Relaxed structures from a DFT study of cyclo[C(CCH2)CHCHCHCH] adsorbed on Al/Ir-terminated IrAl(110)

They can include metastable forms and reference structures, such as a clean host or a free molecule. Learned potentials proposed many of the starting structures, and made any amorphous part.

A slab (Al32C7H6Ir32), relaxed in rev-vdW-DF2 with the first 32 atoms held:
77
Lattice="10.4141 0 0 -3.4714 9.8185 0 0 0 22.5" pbc="T T F"
Ir 0.868 1.227 6
Al 3.471 1.227 6
Ir 6.075 1.227 6
Al 8.678 1.227 6
Al 0 3.682 6
Ir 2.603 3.682 6
Al 5.207 3.682 6
Ir 7.81 3.682 6
Ir -0.868 6.136 6
Al 1.736 6.136 6
Ir 4.339 6.136 6
Al 6.943 6.136 6
Al -1.736 8.591 6
Ir 0.868 8.591 6
Al 3.471 8.591 6
Ir 6.075 8.591 6
Al 0 0 8.126
Ir 2.603 0 8.126
Al 5.207 0 8.126
Ir 7.81 0 8.126
Ir -0.868 2.455 8.126
Al 1.736 2.455 8.126
Ir 4.339 2.455 8.126
Al 6.943 2.455 8.126
Al -1.736 4.909 8.126
Ir 0.868 4.909 8.126
Al 3.471 4.909 8.126
Ir 6.075 4.909 8.126
Ir -2.603 7.364 8.126
Al 0 7.364 8.126
Ir 2.603 7.364 8.126
Al 5.207 7.364 8.126
Ir 0.862 1.228 10.191
Ir 6.046 1.243 10.212
Ir 2.616 3.656 10.223
Ir 7.787 3.713 10.235
Ir -0.847 6.098 10.23
Ir 4.354 6.145 10.216
Ir 0.892 8.575 10.194
Ir 6.08 8.592 10.194
Al 3.461 1.193 10.272
Al 8.682 1.236 10.265
Al 0.005 3.683 10.306
Al 5.223 3.683 10.29
Al 1.717 6.122 10.293
Al 6.954 6.143 10.308
Al -1.735 8.579 10.263
Al 3.487 8.62 10.274
Ir 7.843 0.03 12.281
Ir -0.865 2.449 12.295
Al 3.505 4.91 12.258
Ir -2.606 7.39 12.3
Ir 2.566 7.384 12.342
Ir -0.898 9.791 12.273
Al 1.693 2.426 12.409
Ir 4.379 2.417 12.372
Al 6.998 2.417 12.429
Al 5.218 7.41 12.422
Ir 6.056 4.847 12.456
Al -1.705 4.933 12.534
Ir 0.909 4.999 12.462
Al -0.052 7.399 12.479
Al 1.731 9.79 12.459
Al 0.004 0.007 12.593
C 2.271 5.44 14.068
C 3.533 3.184 14.313
C 3.436 4.66 14.397
C 2.302 6.855 14.445
C 4.916 2.793 14.482
C 5.732 4.043 14.568
C 4.817 5.149 14.553
H 2.722 2.573 14.722
H 1.352 7.253 14.82
H 5.082 6.137 14.927
H 5.21 1.905 15.042
H 6.667 4.064 15.13
H 3.125 7.167 15.102

A slab (Al32C7H6Ir32), relaxed in rev-vdW-DF2 with the first 32 atoms held:
77
Lattice="10.4141 0 0 -3.4714 9.8185 0 0 0 22.5" pbc="T T F"
Ir 0.868 1.227 6
Al 3.471 1.227 6
Ir 6.075 1.227 6
Al 8.678 1.227 6
Al 0 3.682 6
Ir 2.603 3.682 6
Al 5.207 3.682 6
Ir 7.81 3.682 6
Ir -0.868 6.136 6
Al 1.736 6.136 6
Ir 4.339 6.136 6
Al 6.943 6.136 6
Al -1.736 8.591 6
Ir 0.868 8.591 6
Al 3.471 8.591 6
Ir 6.075 8.591 6
Al 0 0 8.126
Ir 2.603 0 8.126
Al 5.207 0 8.126
Ir 7.81 0 8.126
Ir -0.868 2.455 8.126
Al 1.736 2.455 8.126
Ir 4.339 2.455 8.126
Al 6.943 2.455 8.126
Al -1.736 4.909 8.126
Ir 0.868 4.909 8.126
Al 3.471 4.909 8.126
Ir 6.075 4.909 8.126
Ir -2.603 7.364 8.126
Al 0 7.364 8.126
Ir 2.603 7.364 8.126
Al 5.207 7.364 8.126
Ir 0.831 1.239 10.235
Ir 6.076 1.222 10.194
Ir 2.579 3.704 10.212
Ir 7.808 3.665 10.216
Ir -0.839 6.133 10.223
Ir 4.363 6.118 10.194
Ir 0.865 8.596 10.191
Ir 6.118 8.584 10.23
Al 3.464 1.22 10.265
Al 8.676 1.214 10.308
Al 0.005 3.667 10.29
Al 5.185 3.658 10.274
Al 1.765 6.157 10.273
Al 6.951 6.159 10.293
Al -1.735 8.586 10.306
Al 3.483 8.594 10.263
Ir 4.322 2.414 12.281
Al -1.725 4.877 12.258
Ir 6.043 4.937 12.342
Ir 2.619 7.401 12.274
Ir -0.861 9.817 12.295
Ir 4.314 9.811 12.3
Al 1.789 2.414 12.429
Al 6.903 2.428 12.422
Ir 0.917 4.882 12.372
Al 0.014 7.413 12.41
Ir -0.816 2.491 12.455
Al 3.496 4.923 12.46
Ir 7.74 7.294 12.462
Al 5.156 7.401 12.48
Al 6.931 9.781 12.534
Al 1.731 9.812 12.593
C 7.777 5.861 14.067
C -0.09 5.422 14.314
C -1.513 5.022 14.396
C 6.454 5.362 14.445
C 0.739 4.248 14.482
C -0.166 3.062 14.567
C 8.899 3.556 14.55
H 0.216 6.391 14.723
H 5.762 6.125 14.82
H 8.056 2.977 14.924
H 1.675 4.268 15.042
H 0.125 2.174 15.129
H 6.433 4.482 15.102

A slab (Al32C7H6Ir32), relaxed in rev-vdW-DF2 with the first 32 atoms held:
77
Lattice="10.4141 0 0 -3.4714 9.8185 0 0 0 22.5" pbc="T T F"
Ir 0.868 1.227 6
Al 3.471 1.227 6
Ir 6.075 1.227 6
Al 8.678 1.227 6
Al 0 3.682 6
Ir 2.603 3.682 6
Al 5.207 3.682 6
Ir 7.81 3.682 6
Ir -0.868 6.136 6
Al 1.736 6.136 6
Ir 4.339 6.136 6
Al 6.943 6.136 6
Al -1.736 8.591 6
Ir 0.868 8.591 6
Al 3.471 8.591 6
Ir 6.075 8.591 6
Al 0 0 8.126
Ir 2.603 0 8.126
Al 5.207 0 8.126
Ir 7.81 0 8.126
Ir -0.868 2.455 8.126
Al 1.736 2.455 8.126
Ir 4.339 2.455 8.126
Al 6.943 2.455 8.126
Al -1.736 4.909 8.126
Ir 0.868 4.909 8.126
Al 3.471 4.909 8.126
Ir 6.075 4.909 8.126
Ir -2.603 7.364 8.126
Al 0 7.364 8.126
Ir 2.603 7.364 8.126
Al 5.207 7.364 8.126
Ir 0.857 1.239 10.24
Ir 6.075 1.232 10.194
Ir 2.602 3.672 10.211
Ir 7.845 3.663 10.219
Ir 4.343 6.13 10.189
Ir -0.907 6.158 10.219
Ir 0.847 8.619 10.186
Al 3.455 8.582 10.235
Ir 6.096 8.56 10.226
Al 8.671 1.227 10.282
Al 3.472 1.254 10.301
Al 0.019 3.685 10.287
Al 5.214 3.683 10.251
Al 6.942 6.119 10.302
Al 1.745 6.153 10.251
Al -1.745 8.586 10.289
Ir 0.904 4.96 12.242
Ir 4.283 9.766 12.244
Al 10.337 0.037 12.328
Ir 4.386 2.503 12.288
Ir 6.055 4.864 12.279
Ir 2.631 7.38 12.271
Ir -0.825 9.751 12.314
Ir -0.89 2.529 12.377
Al 0.089 7.348 12.43
Al 5.196 7.292 12.438
Al 5.2 0.013 12.52
Al 6.964 2.435 12.518
Al 8.655 4.933 12.459
Ir -2.538 7.378 12.464
Al 3.474 4.936 12.563
Al 1.871 2.54 12.746
C 0.521 1.945 14.122
C 0.633 0.503 14.445
C -1.523 9.628 14.361
C -1.833 8.179 14.51
C -0.595 2.704 14.579
C 7.162 8.018 14.622
C 6.576 9.362 14.639
H -0.444 3.762 14.804
H 5.509 9.569 14.75
H 2.753 0.224 14.98
H -1.12 7.491 14.968
H 6.684 7.145 15.066
H 9.055 2.222 15.202
